Relaxed structures: P213 RhSi(100) on P63mc GaN(10-10)

3 cells of RhSi(100) on 4 of GaN(10-10), with [011] along [1-210]; the film is strained by +4.5% and −3.8% in the plane and +0.2% along its normal. The learned potential PET-MAD placed the film on the substrate, for up to three pairs of terminations. DFT then relaxed up to 6 Å on each side of the interface, with the rest of the substrate held and the rest of the film rigid, and the same atoms of each slab alone.

The interface (56 Ga, 56 N, 30 Rh and 30 Si atoms), relaxed in r2SCAN+rVV10:
172
Lattice="-6.3647 0 0 -3.1824 -10.3655 0 0 0 43.2" pbc="T T F"
N -6.364 -7.141 6.854
N -3.182 -7.141 6.854
N -6.364 -1.958 6.854
N -3.182 -1.958 6.854
Ga -6.366 -5.351 7.118
Ga -3.184 -5.351 7.118
Ga -6.366 -0.168 7.118
Ga -3.184 -0.168 7.118
N -7.957 -9.707 7.733
N -4.774 -9.707 7.733
Ga -7.954 -7.76 7.659
Ga -4.772 -7.76 7.659
N -4.774 -4.525 7.733
N -1.592 -4.525 7.733
Ga -4.772 -2.578 7.659
Ga -1.59 -2.578 7.659
N -7.955 -7.143 9.579
N -4.773 -7.143 9.579
Ga -7.957 -5.203 9.633
Ga -4.774 -5.203 9.633
N -4.773 -1.96 9.579
N -1.59 -1.96 9.579
Ga -4.775 -0.02 9.633
Ga -1.592 -0.02 9.633
N -6.367 -9.719 10.497
N -3.184 -9.719 10.497
Ga -6.364 -7.76 10.487
Ga -3.181 -7.76 10.487
N -6.367 -4.537 10.497
N -3.184 -4.537 10.497
Ga -6.364 -2.577 10.487
Ga -3.181 -2.577 10.487
N -6.365 -7.135 12.335
N -3.182 -7.135 12.335
Ga -6.365 -5.183 12.335
Ga -3.182 -5.183 12.335
N -6.365 -1.953 12.335
N -3.182 -1.953 12.335
Ga -3.182 0 12.335
Ga 0 0 12.335
N -7.956 -9.727 13.254
N -4.774 -9.727 13.254
Ga -7.956 -7.774 13.254
Ga -4.774 -7.774 13.254
N -4.774 -4.544 13.254
N -1.591 -4.544 13.254
Ga -4.774 -2.592 13.254
Ga -1.591 -2.592 13.254
N -7.956 -7.135 15.091
N -4.774 -7.135 15.091
Ga -4.774 -5.183 15.091
Ga -1.591 -5.183 15.091
N -4.774 -1.953 15.091
N -1.591 -1.953 15.091
Ga -4.774 0 15.091
Ga -1.591 0 15.091
N -6.365 -9.727 16.01
N -3.182 -9.727 16.01
Ga -6.365 -7.774 16.01
Ga -3.182 -7.774 16.01
N -6.365 -4.544 16.01
N -3.182 -4.544 16.01
Ga -6.365 -2.592 16.01
Ga -3.182 -2.592 16.01
N -6.365 -7.135 17.847
N -3.182 -7.135 17.847
Ga -6.365 -5.183 17.847
Ga -3.182 -5.183 17.847
N -6.365 -1.953 17.847
N -3.182 -1.953 17.847
Ga -3.182 0 17.847
Ga 0 0 17.847
N -7.956 -9.727 18.766
N -4.774 -9.727 18.766
Ga -7.956 -7.774 18.766
Ga -4.774 -7.774 18.766
N -4.774 -4.544 18.766
N -1.591 -4.544 18.766
Ga -4.774 -2.592 18.766
Ga -1.591 -2.592 18.766
N -7.962 -7.122 20.583
N -4.79 -7.124 20.604
Ga -4.78 -5.17 20.621
Ga -1.612 -5.173 20.607
N -4.782 -1.957 20.608
N -1.603 -1.95 20.604
Ga -4.757 -0.008 20.584
Ga -1.588 0 20.586
N -6.354 -9.716 21.509
N -3.165 -9.7 21.463
Ga -6.389 -7.766 21.502
Ga -3.182 -7.747 21.488
N -6.392 -4.546 21.524
Ga -6.381 -2.602 21.521
Ga -3.191 -2.6 21.533
N -3.187 -4.542 21.564
Ga -6.32 -0.019 23.249
N -3.167 -7.079 23.312
N -6.392 -1.94 23.341
Ga -3.131 -0.022 23.329
N -6.439 -7.116 23.351
Ga -6.403 -5.142 23.38
N -3.221 -1.95 23.367
Ga -3.214 -5.126 23.456
N -7.928 -9.8 24.215
N -4.688 -9.689 24.167
Ga -4.786 -7.703 24.162
Ga -8 -7.801 24.279
N -4.839 -4.522 24.262
N -1.604 -4.431 24.369
Ga -4.834 -2.586 24.384
Ga -1.609 -2.431 24.37
Si -4.428 -10.027 25.928
Si -4.754 -0.075 25.945
Si -7.619 -4.497 26.131
Rh -5.36 -5.12 26.314
Rh -2.896 -1.45 26.397
Si -4.567 -7.404 26.517
Rh -8.807 -8.394 26.554
Rh -5.783 -2.139 26.752
Si -7.076 -6.805 27.132
Si -3.854 -3.481 27.15
Rh -6.164 -9.124 27.274
Rh -2.858 -5.721 27.362
Rh -1.741 -3.218 28.414
Si -5.999 -4.317 28.579
Rh -8.292 -10.21 28.662
Rh -5.139 -6.642 28.683
Si -2.812 -0.796 28.675
Si -2.913 -7.808 28.773
Si -6.637 -1.492 29.319
Rh -4.407 -2.611 29.447
Si -6.649 -8.408 29.518
Si -3.419 -4.878 29.506
Rh -4.457 -9.473 29.611
Rh -7.621 -5.969 29.609
Si -1.27 -3.825 30.924
Rh -2.239 -1.548 30.934
Si -4.474 -0.438 30.939
Rh -8.614 -8.431 30.98
Si -4.476 -7.308 30.981
Rh -5.42 -4.933 30.955
Si -3.869 -10.175 31.825
Rh -6.06 -9.067 31.84
Si -7.051 -6.72 31.825
Rh -2.877 -5.612 31.84
Si -3.869 -3.265 31.825
Rh -6.06 -2.157 31.84
Rh -8.22 -10.145 33.281
Si -2.851 -7.788 33.299
Rh -5.038 -6.689 33.281
Si -6.033 -4.333 33.299
Rh -1.855 -3.234 33.281
Si -2.851 -0.878 33.299
Rh -4.432 -9.51 34.109
Rh -7.614 -6.054 34.109
Rh -4.432 -2.599 34.109
Si -6.628 -8.38 34.162
Si -3.445 -4.925 34.162
Si -6.628 -1.469 34.162
Rh -8.662 -8.405 35.588
Rh -5.48 -4.95 35.588
Rh -2.297 -1.495 35.588
Si -4.458 -7.204 35.712
Si -1.276 -3.749 35.712
Si -4.458 -0.294 35.712
Si -3.798 -10.242 36.374
Rh -5.955 -9 36.367
Si -6.98 -6.786 36.374
Rh -2.773 -5.545 36.367
Si -3.798 -3.331 36.374
Rh -5.955 -2.089 36.367

The strained slab of P213 RhSi(100) alone (30 Rh and 30 Si atoms), relaxed in r2SCAN+rVV10:
60
Lattice="-6.3647 0 0 -3.1824 -10.3655 0 0 0 23.04" pbc="T T F"
Rh -8.729 -8.413 6.557
Si -4.459 -7.257 6.563
Rh -5.546 -4.958 6.557
Si -1.276 -3.802 6.563
Rh -2.364 -1.503 6.557
Si -4.459 -0.347 6.563
Si -3.895 -10.224 7.228
Si -7.077 -6.769 7.228
Si -3.895 -3.314 7.228
Rh -6.025 -9.037 7.348
Rh -2.843 -5.582 7.348
Rh -6.025 -2.127 7.348
Rh -8.268 -10.116 8.816
Si -2.888 -7.763 8.779
Rh -5.086 -6.66 8.816
Si -6.07 -4.308 8.779
Rh -1.903 -3.205 8.816
Si -2.888 -0.853 8.779
Si -6.65 -8.377 9.618
Si -3.467 -4.922 9.618
Si -6.65 -1.467 9.618
Rh -4.468 -9.488 9.665
Rh -7.65 -6.033 9.665
Rh -4.467 -2.578 9.665
Rh -8.643 -8.4 11.107
Si -4.487 -7.313 11.116
Rh -5.461 -4.945 11.107
Si -1.305 -3.858 11.116
Rh -2.279 -1.49 11.107
Si -4.487 -0.403 11.116
Si -3.89 -10.158 11.963
Rh -6.081 -9.05 11.979
Si -7.073 -6.703 11.963
Rh -2.899 -5.595 11.979
Si -3.89 -3.248 11.963
Rh -6.081 -2.14 11.979
Rh -8.242 -10.127 13.42
Si -2.872 -7.771 13.438
Rh -5.059 -6.672 13.42
Si -6.054 -4.316 13.438
Rh -1.877 -3.217 13.42
Si -2.872 -0.861 13.438
Rh -4.453 -9.492 14.248
Rh -7.636 -6.037 14.248
Rh -4.453 -2.582 14.248
Si -6.649 -8.362 14.301
Si -3.467 -4.907 14.301
Si -6.649 -1.452 14.301
Rh -8.684 -8.388 15.727
Rh -5.501 -4.933 15.727
Rh -2.319 -1.478 15.727
Si -4.48 -7.187 15.851
Si -1.298 -3.732 15.851
Si -4.48 -0.276 15.851
Si -3.819 -10.224 16.513
Rh -5.977 -8.982 16.506
Si -7.002 -6.769 16.513
Rh -2.794 -5.527 16.506
Si -3.819 -3.314 16.513
Rh -5.977 -2.072 16.506
